Relaxed point defects in Th5O6Se4 (I4/mmm)

Each is one defect in a periodic cell, named by the atoms that it adds and removes. Nearby atoms may have rearranged, and its site needn't be the most stable one. Unless it was free, the lattice is the bulk crystal's, which may come from another functional.

One interstitial H atom (HO48Se32Th40, charge +1), loosely relaxed in r2SCAN:
121
Lattice="8.0256 -8.0256 0 8.0256 8.0256 0 -2.0064 -2.0064 17.0376" pbc="T T T"
O 8.032 6.028 1.336
O 6.023 -4.05 1.38
O 10.03 -4.056 1.379
O 4.027 -2.009 1.371
O 8.029 -2.018 1.366
O 12.021 -2.01 1.371
O 2.029 0.012 1.366
O 6.031 -0.004 1.374
O 10.024 0 1.374
O 14.026 0.001 1.363
O 4.052 2.02 1.397
O 8.027 2.011 1.367
O 12.01 2.018 1.396
O 6.027 4.031 1.363
O 10.031 4.024 1.362
O 8.023 -6.142 1.467
H 8.024 -6.863 2.201
Th 2.009 -1.987 2.703
Th 6.031 -2.001 2.734
Th 10.024 -2.002 2.733
Th 14.047 -1.986 2.703
Th 6.061 2.018 2.736
Th 9.997 2.018 2.735
Th 5.857 -5.967 2.81
Th 2.174 2.058 2.809
Se 8.026 -7.98 3.911
Se 3.979 -3.981 3.986
Se 8.026 -4.03 3.958
Se 4.044 0.001 3.98
Se 8.029 -0.001 3.971
Se 12.011 0 3.978
Se 4.049 4.047 3.987
Se 8.031 4.038 3.961
Se 6.011 -6.012 5.944
Se 1.996 -1.975 5.928
Se 6.022 -2.004 5.936
Se 10.034 -2.002 5.936
Se 14.062 -1.973 5.926
Se 2.02 2.016 5.946
Se 6.029 2.019 5.937
Se 10.029 2.018 5.935
Th 8.029 -8.014 7.2
Th 4.012 -3.999 7.189
Th 8.029 -3.999 7.176
Th 12.049 -3.998 7.188
Th 4.02 0.01 7.185
Th 8.029 0.009 7.18
Th 12.04 0.008 7.185
Th 8.029 4.029 7.175
O 6.025 -8.013 8.522
O 4.014 -6.009 8.518
O 8.029 -6.009 8.514
O 2.008 -3.998 8.514
O 6.022 -4.004 8.518
O 10.038 -4.003 8.517
O 0.004 -1.99 8.521
O 4.015 -1.996 8.516
O 8.03 -2 8.516
O 12.046 -1.996 8.516
O 2.009 0.013 8.521
O 6.025 0.007 8.515
O 10.035 0.008 8.516
O 4.021 2.018 8.517
O 8.031 2.017 8.515
O 6.027 4.03 8.515
Th 6.02 -6.009 9.861
Th 10.039 -6.009 9.857
Th 2.012 -1.995 9.86
Th 6.024 -1.998 9.856
Th 10.035 -1.997 9.855
Th 14.049 -1.993 9.861
Th 6.026 2.014 9.852
Th 10.036 2.014 9.853
Se 8.03 -8.016 11.1
Se 4.016 -4.007 11.097
Se 8.028 -4.008 11.097
Se 12.044 -4.006 11.093
Se 4.017 0.006 11.095
Se 8.03 0.005 11.094
Se 12.042 0.007 11.099
Se 8.029 4.02 11.092
Se 6.022 -6.022 13.076
Se 2.01 -2.001 13.062
Se 6.022 -2.008 13.064
Se 10.034 -2.001 13.06
Se 14.05 -1.995 13.074
Se 2.001 2.002 13.063
Se 6.023 2.002 13.052
Se 10.041 2.003 13.061
Th 4.011 -4.009 14.29
Th 8.031 -4.008 14.289
Th 0.009 0 14.298
Th 4.016 -0.005 14.288
Th 8.027 -0.006 14.29
Th 12.033 -0.001 14.297
Th 4.001 4.001 14.265
Th 8.042 4.001 14.266
O 0.001 -2.027 15.644
O 12.04 -2.023 15.643
O 4.01 1.999 15.647
O 8.031 2.002 15.647
O 6.019 3.991 15.627
O 6.022 -8.024 15.722
O 4.021 -6.015 15.665
O 8.02 -6.01 15.665
O 2.01 -4.015 15.656
O 6.019 -4.027 15.672
O 10.035 -4.015 15.656
O 4.014 -2.007 15.657
O 8.026 -2.011 15.657
O 1.996 -0.003 15.669
O 6.022 -0.003 15.656
O 10.041 -0.003 15.669
Th 6.021 5.95 16.94
Th 6.021 -5.993 17.018
Th 2.01 -2.01 17.034
Th 6.021 -2.007 17.025
Th 10.031 -2.012 17.033
Th 2.013 2.011 17.022
Th 6.021 2.002 17.017
Th 10.027 2.011 17.021

One interstitial H atom (HO48Se32Th40, charge -1), loosely relaxed in r2SCAN:
121
Lattice="8.0256 -8.0256 0 8.0256 8.0256 0 -2.0064 -2.0064 17.0376" pbc="T T T"
Th 8.034 -4.021 0
Th 4.007 0.008 -0.001
Th 8.035 0.007 0.001
Th 12.062 -0.023 0
Th 4.035 4.033 0
Th 8.004 4.035 0
Th 12.032 4.005 -0.001
Th 8.004 8.003 0
O 8.036 -6.018 1.373
O 6.021 -4.011 1.375
O 10.032 -4.021 1.371
O 4.016 -2.007 1.375
O 8.026 -2.006 1.378
O 11.952 -2.008 1.407
O 2.01 0.008 1.373
O 6.021 -0.003 1.378
O 10.032 0.008 1.372
O 14.047 0.088 1.411
O 4.006 2.004 1.371
O 8.034 2.005 1.373
O 12.033 2.008 1.371
O 6.02 3.924 1.408
O 10.035 4.003 1.371
O 8.116 6.019 1.41
Th 6.019 6.017 2.59
Th 6.02 -6.008 2.743
Th 2.018 -2.009 2.743
Th 6.019 -2.009 2.721
Th 10.026 -2.006 2.743
Th 2.01 2.008 2.717
Th 6.018 1.999 2.743
Th 10.034 2.005 2.716
Se 4.014 -4.011 3.983
Se 8.024 -4.01 3.984
Se -0.002 -0.004 3.974
Se 4.016 -0.005 3.984
Se 8.023 -0.003 3.985
Se 12.045 -0.004 3.973
Se 4.017 4.017 3.975
Se 8.024 4.016 3.974
Se 6.02 -6.018 5.946
Se 2.008 -2.006 5.946
Se 6.02 -2.008 5.945
Se 10.031 -2.007 5.945
Se 2.008 2.006 5.942
Se 6.02 2.004 5.945
Se 10.032 2.005 5.941
Se 6.019 6.016 5.928
Th 4.012 -4.017 7.18
Th 8.03 -4.016 7.185
Th -0.003 -0.004 7.178
Th 4.013 0.003 7.185
Th 8.029 0.002 7.187
Th 12.044 -0.004 7.175
Th 4.018 4.015 7.178
Th 8.023 4.015 7.176
O 6.02 -8.027 8.519
O 4.015 -6.02 8.518
O 8.028 -6.02 8.518
O 2.008 -4.013 8.518
O 6.02 -4.013 8.519
O 10.035 -4.013 8.519
O 0.001 -2.008 8.517
O 4.015 -2.008 8.517
O 8.027 -2.007 8.518
O 12.04 -2.007 8.518
O 2.008 0 8.518
O 6.021 -0.001 8.519
O 10.035 -0.002 8.518
O 4.015 2.007 8.518
O 8.026 2.007 8.518
O 6.021 4.012 8.519
Th 2.005 -2.003 9.85
Th 10.031 2.003 9.847
Th 6.024 -6.023 9.85
Th 6.024 -2.004 9.854
Th 10.037 -2.01 9.859
Th 2.011 2.009 9.857
Th 6.019 2.009 9.859
Th 6.019 6.016 9.857
Se 4.014 -4.012 11.093
Se 8.027 -4.012 11.09
Se 0.001 0 11.097
Se 4.016 -0.002 11.09
Se 8.028 0 11.097
Se 12.042 0.002 11.09
Se 4.016 4.015 11.109
Se 8.031 4.014 11.09
Se 6.019 -6.017 13.052
Se 2.011 -2.011 13.052
Se 6.019 -2.008 13.052
Se 10.035 -2.009 13.063
Se 2.011 2.01 13.06
Se 6.017 2.011 13.062
Se 10.036 2.009 13.052
Se 6.019 6.016 13.062
Th 4.016 -4.013 14.316
Th 8.017 -4.013 14.293
Th 0.001 -0.002 14.32
Th 4.014 -0.01 14.294
Th 8.026 -0.001 14.321
Th 12.04 0.007 14.294
Th 8.034 4.014 14.293
Th 4.015 4.015 14.447
O 9.944 -4.015 15.626
O 12.04 -1.918 15.629
O 4.013 1.918 15.627
O 6.109 4.013 15.628
O 6.029 -8.024 15.665
O 4.014 -6.019 15.659
O 8.024 -6.028 15.663
O 2.009 -4.013 15.658
O 6.019 -4.013 15.661
O 0.003 -1.999 15.665
O 4.014 -2.009 15.66
O 8.025 -2 15.665
O 1.998 -0.003 15.663
O 6.028 -0.002 15.665
O 10.025 0.001 15.664
O 8.028 1.998 15.664
H 4.012 4.009 17.035
